Relaxed structures from a DFT study of one NO molecule in hydrogenated amorphous silicon carbonitride (SiCN:H) with 39% H (modelled as Si36N22C28H54)

They can include metastable forms, forms that only their symmetry keeps from distorting, and reference structures, such as a clean host or a free molecule. Many lattices were held, and may come from another functional. Learned potentials proposed many of the starting structures, and made any amorphous part.

A cell of the film with one added NO (28 C, 54 H, 23 N, 1 O and 36 Si atoms, net moment 1 μB), relaxed in r2SCAN+rVV10:
142
Lattice="11.5693 0.2679 -0.4327 0.2692 11.4984 0.0281 -0.4302 0.0328 11.6362" pbc="T T T"
C 7.865 11.098 0.097
Si 8.809 1.014 0.297
H 8.251 3.422 0.252
C 5.375 6.92 0.321
N 4.953 3.016 0.378
H 0.394 3.488 0.544
O 9.191 6.412 0.474
H 0.514 5.387 0.638
H 11.412 8.484 0.708
H 3.554 9.769 0.689
C 0.174 2.446 0.761
Si 3.407 3.705 0.934
C 8.005 2.623 0.969
H 11.006 2.746 1.129
Si 3.67 6.817 1.065
H 6.136 6.853 1.106
C 0.726 8.867 1.112
H 4.776 10.849 1.064
C 5.043 0.284 1.224
Si 1.756 1.537 1.176
Si 0.343 10.697 1.18
C 10.161 0.32 1.537
Si 6.269 3.109 1.542
Si 6.971 11.053 1.8
N 1.777 11.448 1.829
H 10.703 1.215 1.874
H 8.578 2.884 1.878
H 6.427 4.541 1.918
C 3.354 5.224 1.95
C 2.895 2.433 2.258
H 4.057 8.941 2.296
H 11.552 6.89 2.417
H 4.271 5.073 2.548
C 3.461 8.039 2.481
Si 4.303 1.272 2.592
Si 1.648 8.456 2.696
N 6.269 9.803 2.837
N 7.781 0.389 2.949
N 5.711 2.239 2.963
H 6.863 9.016 3.103
Si 9.676 11.283 3.212
H 9.623 9.795 3.281
Si 2.108 5.489 3.418
C 0.904 6.904 3.372
Si 2.108 11.339 3.509
H 5.624 6.76 3.656
N 1.453 9.783 3.807
Si 2.076 2.664 3.897
N 1.13 4.115 3.898
C 3.911 11.593 3.926
Si 6.865 1.45 3.983
Si 4.29 7.325 4.03
N 1.029 1.268 4.126
Si 5.333 10.387 4.234
H 7.316 3.626 4.255
H 0.637 7.035 4.43
N 7.716 2.773 4.645
N 3.329 5.919 4.639
H 10.754 5.723 4.67
H 1.165 9.499 4.731
N 10.531 11.729 4.779
Si 11.365 1.585 4.889
N 10.489 3.088 4.904
H 5.438 4.415 4.969
C 5.902 0.387 5.154
Si -0.03 4.219 5.236
H 9.541 8.638 5.25
C 4.737 8.806 5.161
C 3.216 2.778 5.433
Si 4.153 1.069 5.457
Si 4.054 4.537 5.493
H 8.566 5.594 5.539
Si 8.948 3.134 5.781
H 3.858 9.103 5.753
H 5.502 8.468 5.879
H 8.341 9.759 5.913
H 6.504 0.227 6.056
C 9.332 9.32 6.08
H 1.528 10.148 6.222
Si 10.653 10.631 6.219
H 0.797 8.524 6.301
C 8.655 4.88 6.366
N 0.927 4.214 6.683
N 0.728 1.448 6.79
H 1.486 5.06 6.811
C 0.792 9.527 6.753
N 3.806 0.291 6.946
Si 1.895 2.78 6.866
H 7.715 4.908 6.932
H 9.454 5.23 7.03
H 9.291 8.726 6.999
H 4.504 10.864 7.006
N 8.521 2.101 7.168
N 4.058 4.943 7.173
H 7.562 2.448 7.317
H 4.176 5.916 7.436
C 10.626 11.502 7.907
H 5.49 2.905 7.967
H 7.181 11 7.951
Si 0.325 0.841 8.344
H 2.886 8.649 8.301
Si 8.804 0.924 8.41
Si 4.31 3.731 8.38
Si 1.665 9.506 8.402
Si 3.289 0.782 8.495
C 2.807 2.618 8.478
H 0.634 6.033 8.739
N 7.75 11.33 8.726
H 11.158 4.991 8.877
C 2.047 11.266 8.888
H 9.276 8.6 9.201
H 5.571 1.117 9.319
H 10.803 6.688 9.303
Si 10.903 10.353 9.432
N 0.18 2.168 9.522
C 0.033 5.687 9.585
H 4.639 4.403 9.652
N 0.616 8.885 9.669
C 4.664 0.705 9.77
H 6.657 9.274 9.851
Si 1.777 2.696 10.048
C 9.403 9.368 9.98
H 5.162 11.145 9.995
H 8.51 2.66 10.076
Si 7.772 10.233 10.109
C 8.988 1.672 10.167
Si 10.789 1.833 10.434
H 3.576 9.464 10.635
Si 1.904 11.267 10.718
H 9.667 8.824 10.893
N 1.996 4.073 11.113
Si 1.045 5.53 11.128
N 8.444 5.982 11.089
C 0.041 11.289 11.083
H 5.108 6.134 11.247
Si 1.366 8.52 11.23
C 2.305 1.38 11.253
C 2.754 9.729 11.31
H 6.608 11.682 11.259
Si 4.142 1.399 11.431
N 2.007 6.932 11.435
H 5.089 7.9 11.427

A cell of the film with one added NO (28 C, 54 H, 23 N, 1 O and 36 Si atoms, net moment 1 μB), relaxed in r2SCAN+rVV10:
142
Lattice="11.5693 0.2679 -0.4327 0.2692 11.4984 0.0281 -0.4302 0.0328 11.6362" pbc="T T T"
C 7.859 11.101 0.104
Si 8.801 1.019 0.303
H 8.238 3.421 0.255
N 9.705 6.036 0.267
C 5.372 6.926 0.325
N 4.947 3.021 0.384
H 0.387 3.497 0.555
H 0.495 5.405 0.601
H 11.408 8.485 0.709
H 3.547 9.777 0.695
C 0.169 2.453 0.767
Si 3.402 3.709 0.939
C 7.996 2.626 0.976
H 11.004 2.747 1.138
Si 3.668 6.823 1.071
H 6.136 6.855 1.106
C 0.719 8.872 1.116
H 4.77 10.853 1.068
C 5.037 0.289 1.229
Si 1.75 1.542 1.181
Si 0.335 10.702 1.185
C 10.154 0.325 1.543
Si 6.261 3.111 1.549
Si 6.964 11.057 1.806
N 1.77 11.453 1.835
H 10.696 1.22 1.88
H 8.572 2.893 1.881
H 6.419 4.544 1.927
C 3.35 5.229 1.954
C 2.889 2.437 2.263
H 4.05 8.947 2.302
H 11.55 6.889 2.405
C 3.455 8.044 2.486
Si 4.296 1.276 2.597
H 4.266 5.077 2.554
Si 1.64 8.459 2.699
N 6.262 9.808 2.843
N 7.773 0.393 2.956
N 5.703 2.242 2.97
H 6.856 9.022 3.111
Si 9.669 11.288 3.218
H 9.616 9.8 3.287
Si 2.101 5.493 3.421
C 0.895 6.905 3.368
Si 2.1 11.343 3.514
H 5.616 6.764 3.664
N 1.445 9.786 3.812
C 3.634 0.099 3.903
Si 2.07 2.668 3.901
N 1.123 4.119 3.898
Si 6.857 1.454 3.99
Si 4.281 7.33 4.036
N 1.022 1.272 4.132
Si 5.325 10.391 4.24
H 7.308 3.631 4.259
H 0.619 7.035 4.425
N 3.321 5.924 4.644
N 7.707 2.778 4.651
H 10.741 5.725 4.657
H 1.153 9.502 4.734
N 10.524 11.733 4.785
Si 11.357 1.59 4.894
N 10.48 3.092 4.907
H 5.431 4.42 4.973
C 5.894 0.391 5.16
Si -0.04 4.223 5.232
C 4.729 8.811 5.168
H 9.53 8.645 5.256
C 3.209 2.783 5.437
Si 4.145 1.074 5.462
Si 4.046 4.542 5.497
H 8.581 5.604 5.557
Si 8.94 3.138 5.787
H 3.851 9.107 5.76
H 5.494 8.472 5.885
H 8.331 9.77 5.915
H 6.495 0.231 6.063
C 9.32 9.329 6.085
H 1.519 10.145 6.225
Si 10.645 10.637 6.226
H 0.784 8.523 6.314
C 8.646 4.882 6.378
N 0.918 4.219 6.68
N 0.719 1.453 6.795
H 1.48 5.065 6.8
C 0.782 9.528 6.76
Si 1.886 2.786 6.869
H 7.692 4.91 6.92
N 3.798 0.296 6.95
H 9.275 8.735 7.004
H 4.498 10.87 7.011
H 9.431 5.22 7.065
N 8.511 2.101 7.17
N 4.051 4.948 7.177
H 7.547 2.437 7.308
H 4.167 5.922 7.441
C 10.619 11.508 7.915
H 5.481 2.906 7.963
H 7.178 11.002 7.958
Si 0.318 0.847 8.35
H 2.878 8.655 8.307
Si 8.797 0.93 8.417
Si 4.304 3.734 8.382
Si 1.657 9.513 8.408
Si 3.281 0.788 8.499
C 2.799 2.624 8.482
H 0.701 6.019 8.712
N 7.743 11.336 8.734
H 11.177 5.011 8.841
C 2.039 11.273 8.894
H 10.859 6.725 9.232
H 9.265 8.614 9.191
H 5.564 1.122 9.324
Si 10.896 10.359 9.439
N 0.173 2.175 9.528
C 0.07 5.699 9.546
H 4.64 4.402 9.654
N 0.61 8.892 9.676
C 4.657 0.711 9.774
H 6.647 9.281 9.856
C 9.396 9.37 9.982
H 5.154 11.15 9.998
Si 1.77 2.7 10.052
H 8.502 2.669 10.084
Si 7.765 10.236 10.116
C 8.981 1.681 10.174
Si 10.781 1.841 10.44
H 3.57 9.472 10.642
Si 1.896 11.274 10.723
O 8.775 5.695 10.915
H 9.657 8.81 10.887
N 1.993 4.079 11.116
Si 1.053 5.541 11.106
C 0.033 11.296 11.089
H 5.103 6.142 11.247
Si 1.361 8.528 11.237
C 2.299 1.386 11.258
C 2.748 9.737 11.317
H 6.602 11.684 11.265
Si 4.136 1.404 11.436
N 2.006 6.939 11.439
H 5.087 7.907 11.433

A cell of the film with one added NO (28 C, 54 H, 23 N, 1 O and 36 Si atoms, net moment 1 μB), relaxed in r2SCAN+rVV10:
142
Lattice="11.5693 0.2679 -0.4327 0.2692 11.4984 0.0281 -0.4302 0.0328 11.6362" pbc="T T T"
C 7.867 11.1 0.1
Si 8.812 1.016 0.304
H 8.263 3.425 0.268
C 5.364 6.907 0.296
N 4.956 3.016 0.382
H 0.391 3.49 0.561
H 0.494 5.387 0.622
H 11.413 8.487 0.712
H 3.557 9.766 0.69
C 0.18 2.445 0.771
Si 3.41 3.704 0.937
C 8.01 2.623 0.98
H 11.014 2.733 1.141
Si 3.668 6.816 1.062
H 6.145 6.835 1.061
C 0.727 8.869 1.116
H 4.776 10.849 1.068
C 5.045 0.283 1.228
Si 1.761 1.537 1.181
Si 0.346 10.699 1.184
C 10.164 0.32 1.544
Si 6.272 3.109 1.548
Si 6.973 11.05 1.802
N 1.781 11.447 1.835
H 10.706 1.215 1.881
H 8.579 2.878 1.894
H 6.425 4.54 1.928
C 3.358 5.224 1.952
C 2.9 2.432 2.263
H 4.063 8.94 2.295
H 11.561 6.887 2.419
H 4.277 5.077 2.547
C 3.467 8.038 2.48
Si 4.307 1.271 2.597
Si 1.653 8.456 2.697
N 6.271 9.801 2.839
N 7.784 0.384 2.952
N 5.715 2.236 2.968
H 6.863 9.012 3.104
Si 9.679 11.284 3.217
H 9.63 9.796 3.29
Si 2.115 5.488 3.421
C 0.911 6.902 3.374
Si 2.112 11.338 3.514
H 5.631 6.76 3.653
N 1.459 9.781 3.812
Si 2.083 2.663 3.902
N 1.138 4.115 3.902
C 3.915 11.592 3.931
Si 6.869 1.444 3.986
Si 4.296 7.323 4.03
N 1.034 1.267 4.132
Si 5.337 10.384 4.237
H 7.314 3.615 4.265
H 0.643 7.036 4.432
N 7.725 2.763 4.647
N 3.338 5.917 4.642
H 10.767 5.729 4.676
H 1.18 9.493 4.737
N 10.53 11.736 4.786
Si 11.37 1.589 4.894
N 10.497 3.094 4.907
H 5.447 4.412 4.968
C 5.906 0.383 5.159
Si -0.02 4.222 5.239
C 4.742 8.803 5.163
H 9.537 8.647 5.252
C 3.224 2.776 5.437
Si 4.158 1.067 5.462
Si 4.064 4.535 5.496
H 8.574 5.593 5.472
Si 8.954 3.143 5.779
H 3.863 9.097 5.756
H 5.507 8.464 5.88
H 8.337 9.764 5.924
H 6.51 0.225 6.06
C 9.33 9.326 6.085
H 1.524 10.149 6.224
Si 10.652 10.637 6.224
C 8.642 4.902 6.318
H 0.79 8.525 6.31
N 0.938 4.218 6.685
N 0.732 1.452 6.796
H 1.502 5.062 6.805
C 0.789 9.53 6.758
Si 1.902 2.781 6.871
H 7.684 4.939 6.853
N 3.81 0.292 6.952
H 9.421 5.273 6.995
H 9.293 8.728 7.002
H 4.503 10.862 7.012
N 8.543 2.15 7.201
N 4.073 4.942 7.175
H 7.608 2.542 7.39
H 4.192 5.916 7.435
C 10.625 11.511 7.911
H 5.505 2.914 8.009
H 7.167 11.034 7.958
Si 0.327 0.846 8.349
H 2.882 8.65 8.305
Si 8.808 0.94 8.418
Si 4.314 3.738 8.392
Si 1.663 9.509 8.406
Si 3.292 0.784 8.5
C 2.812 2.62 8.485
H 0.647 5.978 8.716
N 7.751 11.347 8.728
H 11.117 5.004 8.9
C 2.047 11.269 8.892
H 9.265 8.624 9.173
H 5.572 1.116 9.326
H 10.844 6.729 9.279
Si 10.902 10.36 9.436
N 0.182 2.171 9.529
C 0.037 5.687 9.576
H 4.618 4.424 9.664
N 7.46 4.987 9.655
N 0.613 8.889 9.672
C 4.665 0.704 9.775
H 6.652 9.29 9.845
O 7.928 6.022 9.914
C 9.398 9.373 9.969
H 5.161 11.143 10.001
Si 1.778 2.697 10.053
H 8.509 2.66 10.092
Si 7.77 10.243 10.106
C 8.993 1.675 10.179
Si 10.793 1.836 10.442
H 3.575 9.462 10.635
Si 1.906 11.268 10.722
H 9.656 8.805 10.87
N 1.996 4.074 11.118
Si 1.04 5.529 11.124
C 0.044 11.292 11.088
H 6.342 0.189 11.237
H 5.069 6.113 11.224
Si 1.364 8.52 11.232
C 2.308 1.38 11.257
C 2.754 9.728 11.312
Si 4.145 1.399 11.436
N 1.999 6.931 11.438
H 5.075 7.88 11.389

A cell of the film with one added NO (28 C, 54 H, 23 N, 1 O and 36 Si atoms, net moment 1 μB), relaxed in r2SCAN+rVV10:
142
Lattice="11.5693 0.2679 -0.4327 0.2692 11.4984 0.0281 -0.4302 0.0328 11.6362" pbc="T T T"
C 7.869 11.1 0.097
Si 8.814 1.014 0.3
H 8.275 3.427 0.27
C 5.362 6.91 0.292
N 4.959 3.015 0.378
H 0.391 3.487 0.56
H 0.527 5.379 0.676
H 11.413 8.487 0.708
H 3.559 9.765 0.685
C 0.181 2.442 0.767
Si 3.412 3.704 0.934
C 8.014 2.623 0.976
H 11.016 2.729 1.137
Si 3.667 6.816 1.059
H 6.143 6.834 1.056
C 0.728 8.868 1.111
H 4.777 10.848 1.065
C 5.047 0.283 1.225
Si 1.764 1.535 1.177
Si 0.347 10.698 1.18
C 10.166 0.318 1.54
Si 6.274 3.107 1.542
Si 6.974 11.05 1.799
N 1.783 11.446 1.83
H 10.708 1.213 1.878
H 8.579 2.872 1.894
H 6.429 4.54 1.919
C 3.359 5.224 1.949
C 2.902 2.431 2.26
H 4.062 8.94 2.291
H 11.559 6.888 2.421
H 4.279 5.079 2.544
C 3.466 8.038 2.476
Si 4.309 1.271 2.594
Si 1.652 8.456 2.694
N 6.272 9.8 2.836
N 7.785 0.383 2.948
N 5.718 2.236 2.963
H 6.866 9.014 3.103
Si 9.681 11.283 3.213
H 9.633 9.795 3.287
Si 2.115 5.488 3.418
C 0.911 6.903 3.373
Si 2.113 11.338 3.51
H 5.63 6.76 3.649
N 1.458 9.782 3.807
Si 2.084 2.663 3.898
N 1.139 4.116 3.902
C 3.916 11.592 3.927
Si 6.871 1.444 3.982
Si 4.296 7.324 4.026
N 1.035 1.268 4.128
Si 5.337 10.385 4.234
H 7.319 3.616 4.26
H 0.646 7.038 4.431
N 7.727 2.764 4.644
N 3.338 5.917 4.638
H 10.768 5.729 4.676
H 1.18 9.494 4.732
N 10.533 11.735 4.781
Si 11.371 1.589 4.891
N 10.497 3.094 4.907
H 5.448 4.414 4.97
C 5.907 0.384 5.154
Si -0.02 4.222 5.238
H 9.543 8.646 5.246
C 4.743 8.803 5.159
C 3.224 2.778 5.434
Si 4.16 1.068 5.458
Si 4.063 4.536 5.493
H 8.571 5.592 5.485
Si 8.954 3.141 5.779
H 3.865 9.097 5.753
H 5.509 8.463 5.875
H 8.342 9.762 5.918
H 6.51 0.224 6.056
C 9.335 9.325 6.08
H 1.529 10.149 6.22
Si 10.655 10.637 6.22
C 8.642 4.897 6.328
H 0.794 8.526 6.304
N 0.94 4.22 6.684
N 0.734 1.452 6.791
H 1.507 5.063 6.8
C 0.793 9.53 6.753
N 3.813 0.292 6.948
Si 1.903 2.782 6.868
H 7.688 4.932 6.867
H 9.424 5.265 7.004
H 9.299 8.727 6.996
H 4.51 10.865 7.009
N 8.539 2.135 7.19
N 4.066 4.943 7.172
H 7.596 2.513 7.365
H 4.186 5.917 7.433
C 10.629 11.509 7.907
H 5.504 2.921 8.002
H 7.172 11.025 7.954
Si 0.329 0.845 8.345
H 2.887 8.651 8.299
Si 8.81 0.934 8.413
Si 4.311 3.74 8.389
Si 1.667 9.509 8.401
Si 3.294 0.784 8.496
C 2.813 2.62 8.481
H 0.564 5.918 8.74
N 7.752 11.343 8.725
C 2.05 11.268 8.888
H 11.03 4.993 9
H 9.268 8.627 9.169
H 5.575 1.115 9.321
H 10.814 6.736 9.339
Si 10.905 10.358 9.431
N 0.184 2.17 9.525
C -0.019 5.67 9.631
H 4.615 4.426 9.66
O 7.539 5.085 9.651
N 0.616 8.887 9.666
C 4.668 0.703 9.771
H 6.655 9.285 9.845
N 7.882 6.128 10.045
C 9.402 9.374 9.967
H 5.164 11.143 9.997
Si 1.78 2.697 10.05
H 8.512 2.656 10.086
Si 7.772 10.24 10.105
C 8.995 1.671 10.174
Si 10.795 1.833 10.438
H 3.576 9.46 10.63
Si 1.908 11.267 10.718
H 9.66 8.805 10.866
N 1.995 4.072 11.117
Si 1.034 5.524 11.148
C 0.046 11.29 11.083
H 6.344 0.189 11.233
H 5.062 6.118 11.217
Si 1.365 8.519 11.228
C 2.31 1.379 11.254
C 2.756 9.725 11.307
Si 4.147 1.398 11.431
N 1.998 6.928 11.434
H 5.074 7.885 11.39

A cell of the film with one added NO (28 C, 54 H, 23 N, 1 O and 36 Si atoms, net moment 1 μB), relaxed in r2SCAN+rVV10:
142
Lattice="11.5693 0.2679 -0.4327 0.2692 11.4984 0.0281 -0.4302 0.0328 11.6362" pbc="T T T"
H 5.533 7.886 -0.15
C 7.861 11.1 0.102
Si 8.808 1.01 0.304
H 8.266 3.425 0.276
C 5.371 6.921 0.341
N 4.952 3.009 0.385
H 0.387 3.482 0.56
H 0.487 5.383 0.609
H 11.413 8.476 0.707
H 3.553 9.761 0.695
C 0.175 2.437 0.77
Si 3.405 3.698 0.94
C 8.008 2.62 0.983
H 11.009 2.727 1.14
Si 3.663 6.81 1.073
H 6.116 6.818 1.138
C 0.724 8.861 1.118
H 4.771 10.842 1.068
C 5.04 0.276 1.229
Si 1.756 1.529 1.182
Si 0.341 10.691 1.186
O 9.235 6.983 1.3
C 10.159 0.313 1.544
Si 6.267 3.101 1.55
N 8.525 7.807 1.722
Si 6.967 11.04 1.804
N 1.776 11.439 1.835
H 10.702 1.206 1.884
H 8.574 2.871 1.898
H 6.422 4.533 1.931
C 3.352 5.215 1.957
C 2.894 2.424 2.264
H 4.054 8.933 2.302
H 11.563 6.869 2.406
C 3.457 8.032 2.489
Si 4.301 1.263 2.598
H 4.27 5.067 2.554
Si 1.645 8.449 2.702
N 6.262 9.796 2.844
N 7.778 0.376 2.956
N 5.71 2.228 2.969
H 6.847 8.998 3.093
Si 9.674 11.276 3.217
H 9.624 9.784 3.282
Si 2.108 5.48 3.425
C 0.902 6.893 3.373
Si 2.105 11.331 3.515
H 5.621 6.754 3.661
N 1.446 9.776 3.813
Si 2.075 2.655 3.902
N 1.128 4.107 3.903
C 3.908 11.585 3.932
Si 6.862 1.438 3.99
Si 4.287 7.317 4.038
N 1.027 1.26 4.132
Si 5.329 10.377 4.24
H 7.313 3.614 4.26
H 0.621 7.022 4.428
N 7.715 2.761 4.65
N 3.328 5.91 4.647
H 10.752 5.713 4.675
H 1.158 9.492 4.737
N 10.528 11.72 4.785
Si 11.363 1.577 4.895
N 10.487 3.079 4.909
H 5.437 4.405 4.975
C 5.899 0.377 5.161
Si -0.032 4.21 5.239
H 9.533 8.636 5.248
C 4.734 8.798 5.169
C 3.215 2.769 5.438
Si 4.151 1.06 5.463
Si 4.052 4.529 5.5
H 8.555 5.581 5.528
Si 8.946 3.126 5.785
H 3.856 9.094 5.762
H 5.5 8.46 5.886
H 8.335 9.753 5.922
H 6.5 0.216 6.064
C 9.327 9.314 6.083
H 1.525 10.132 6.227
Si 10.649 10.624 6.226
H 0.788 8.51 6.315
C 8.648 4.875 6.361
N 0.924 4.204 6.687
N 0.726 1.439 6.796
H 1.481 5.051 6.817
C 0.787 9.516 6.761
Si 1.893 2.771 6.871
H 7.708 4.903 6.926
N 3.804 0.282 6.952
H 9.447 5.234 7.02
H 9.29 8.713 6.998
H 4.502 10.856 7.013
N 8.52 2.096 7.175
N 4.057 4.935 7.178
H 7.559 2.438 7.32
H 4.167 5.909 7.442
C 10.623 11.495 7.914
H 5.488 2.897 7.972
H 7.18 10.993 7.958
H 2.881 8.64 8.308
Si 0.323 0.833 8.351
Si 8.802 0.919 8.417
Si 4.307 3.723 8.386
Si 1.661 9.499 8.409
Si 3.287 0.774 8.501
C 2.805 2.61 8.484
H 0.692 6.046 8.728
N 7.747 11.326 8.734
H 11.2 4.997 8.826
C 2.044 11.259 8.894
H 9.266 8.612 9.184
H 5.568 1.108 9.324
H 10.837 6.69 9.26
Si 10.9 10.348 9.439
N 0.178 2.161 9.529
C 0.069 5.689 9.553
H 4.638 4.394 9.658
N 0.613 8.88 9.677
C 4.662 0.698 9.775
H 6.652 9.271 9.863
C 9.399 9.362 9.98
H 5.159 11.137 10.002
Si 1.775 2.689 10.055
H 8.509 2.655 10.083
Si 7.768 10.229 10.119
C 8.988 1.667 10.175
Si 10.789 1.827 10.441
H 3.574 9.456 10.641
Si 1.902 11.26 10.724
H 9.662 8.796 10.879
N 1.994 4.066 11.119
Si 1.042 5.524 11.119
C 0.039 11.283 11.089
H 6.341 0.192 11.235
H 5.11 6.159 11.242
Si 1.364 8.513 11.237
C 2.304 1.372 11.258
C 2.753 9.722 11.316
Si 4.141 1.392 11.437
N 2.002 6.924 11.444

A cell of the film with one added NO (28 C, 54 H, 23 N, 1 O and 36 Si atoms, net moment 1 μB), relaxed in r2SCAN+rVV10:
142
Lattice="11.5693 0.2679 -0.4327 0.2692 11.4984 0.0281 -0.4302 0.0328 11.6362" pbc="T T T"
C 7.864 11.104 0.098
Si 8.807 1.021 0.297
H 8.264 3.437 0.267
C 5.366 6.925 0.322
N 4.95 3.018 0.377
H 0.388 3.492 0.55
H 0.466 5.393 0.569
H 11.406 8.49 0.71
H 3.55 9.773 0.689
C 0.175 2.447 0.762
Si 3.404 3.707 0.932
C 8.006 2.631 0.973
H 11.009 2.738 1.132
Si 3.663 6.818 1.065
H 6.125 6.849 1.107
C 0.721 8.872 1.113
H 4.774 10.849 1.063
C 5.041 0.285 1.224
Si 1.756 1.538 1.175
Si 0.339 10.701 1.18
C 10.159 0.325 1.538
Si 6.265 3.113 1.541
N 9.029 6.702 1.597
Si 6.969 11.056 1.8
N 1.775 11.449 1.829
H 10.701 1.219 1.877
H 8.572 2.88 1.89
H 6.418 4.545 1.921
C 3.351 5.224 1.95
C 2.894 2.434 2.257
H 4.056 8.942 2.293
H 11.567 6.888 2.377
H 4.268 5.075 2.547
C 3.458 8.042 2.48
Si 4.301 1.274 2.591
O 8.612 6.711 2.686
Si 1.645 8.46 2.695
N 6.271 9.804 2.837
N 7.779 0.392 2.949
N 5.709 2.24 2.961
H 6.878 9.032 3.121
Si 9.674 11.285 3.211
H 9.619 9.797 3.276
Si 2.107 5.49 3.417
C 0.902 6.902 3.36
Si 2.106 11.34 3.508
H 5.62 6.761 3.653
N 1.449 9.785 3.808
Si 2.075 2.665 3.895
N 1.128 4.116 3.895
C 3.909 11.594 3.925
Si 6.862 1.453 3.982
Si 4.287 7.327 4.029
N 1.027 1.269 4.125
Si 5.331 10.389 4.233
H 7.313 3.63 4.253
H 0.604 7.029 4.41
N 7.713 2.777 4.643
N 3.326 5.921 4.639
H 10.751 5.722 4.666
H 1.167 9.499 4.733
N 10.528 11.729 4.778
Si 11.363 1.585 4.887
N 10.486 3.088 4.9
H 5.436 4.417 4.968
C 5.9 0.389 5.154
Si -0.032 4.218 5.232
H 9.532 8.646 5.237
C 4.737 8.808 5.161
C 3.215 2.779 5.431
Si 4.151 1.071 5.456
Si 4.051 4.539 5.492
H 8.562 5.596 5.527
Si 8.945 3.137 5.778
H 3.86 9.103 5.755
H 5.503 8.468 5.876
H 8.335 9.76 5.92
H 6.503 0.229 6.056
C 9.328 9.321 6.075
H 1.524 10.141 6.222
Si 10.649 10.632 6.218
H 0.788 8.519 6.308
C 8.653 4.886 6.357
N 0.924 4.211 6.678
N 0.725 1.447 6.789
H 1.478 5.059 6.812
C 0.787 9.524 6.755
N 3.803 0.292 6.945
Si 1.893 2.779 6.864
H 7.712 4.914 6.922
H 9.451 5.239 7.019
H 9.295 8.717 6.989
H 4.499 10.864 7.004
N 8.518 2.104 7.164
N 4.056 4.944 7.172
H 7.555 2.441 7.305
H 4.166 5.918 7.437
C 10.623 11.504 7.907
H 5.487 2.904 7.96
H 7.176 11.008 7.952
Si 0.323 0.842 8.343
H 2.881 8.649 8.302
Si 8.802 0.929 8.409
Si 4.308 3.731 8.377
Si 1.661 9.507 8.403
Si 3.287 0.783 8.494
C 2.805 2.619 8.477
H 0.747 6.075 8.709
N 7.747 11.337 8.726
H 11.248 5.015 8.764
C 2.044 11.267 8.887
H 10.864 6.701 9.205
H 9.267 8.62 9.177
H 5.568 1.118 9.318
Si 10.9 10.357 9.433
N 0.178 2.17 9.521
C 0.103 5.705 9.513
H 4.642 4.399 9.65
N 0.612 8.889 9.671
C 4.662 0.707 9.768
H 6.65 9.284 9.853
Si 1.775 2.697 10.047
C 9.398 9.37 9.973
H 5.159 11.146 9.994
H 8.508 2.665 10.075
Si 7.768 10.239 10.109
C 8.987 1.677 10.167
Si 10.788 1.838 10.434
H 3.57 9.464 10.636
Si 1.9 11.269 10.717
H 9.658 8.806 10.874
N 1.993 4.076 11.111
Si 1.043 5.535 11.098
C 0.038 11.293 11.083
H 5.102 6.144 11.242
Si 1.36 8.523 11.233
C 2.303 1.381 11.252
C 2.749 9.731 11.312
H 6.606 11.685 11.26
Si 4.14 1.401 11.43
N 1.998 6.934 11.439
H 5.083 7.909 11.436
